Relaxed surfaces of HoCoSi (Pnma)

Miller indices refer to the conventional cell with roughly a = 6.7 Å, b = 4.1 Å, c = 7.1 Å. A slab's termination, or an adsorbate's site, needn't be the most stable one. Unless it was free, the lattice is the bulk crystal's, which may come from another functional.

A (101) slab (12 Co, 12 Ho and 12 Si atoms, net moment 1.1 μB), relaxed in r2SCAN:
36
Lattice="4.1882 0 0 0 9.678 0 0 0 28.2083" pbc="T T F"
Ho 1.047 1.341 7.745
Ho 3.141 6.399 7.81
Si 1.047 4.272 7.943
Co 3.141 9.255 8.536
Co 3.141 3.781 8.843
Si 1.047 8.225 8.76
Co 1.047 5.936 9.608
Si 3.141 1.497 9.716
Co 1.047 0.415 10.329
Ho 1.047 3.247 10.719
Si 3.141 5.275 10.668
Ho 3.141 8.256 10.865
Ho 1.047 6.24 12.496
Si 1.047 9.258 12.65
Ho 3.141 1.601 12.732
Co 3.141 4.457 13.031
Si 1.047 3.413 13.695
Co 3.141 8.633 13.703
Co 1.047 1.097 14.505
Si 3.141 6.317 14.514
Co 1.047 5.273 15.177
Ho 1.047 8.13 15.476
Si 3.141 0.473 15.559
Ho 3.141 3.49 15.713
Ho 1.047 1.474 17.344
Si 1.047 4.455 17.541
Ho 3.141 6.483 17.49
Co 3.141 9.315 17.88
Si 1.047 8.233 18.492
Co 3.141 3.795 18.6
Si 3.141 1.505 19.448
Co 1.047 5.949 19.365
Co 1.047 0.475 19.673
Si 3.141 5.458 20.265
Ho 1.047 3.332 20.399
Ho 3.141 8.389 20.463
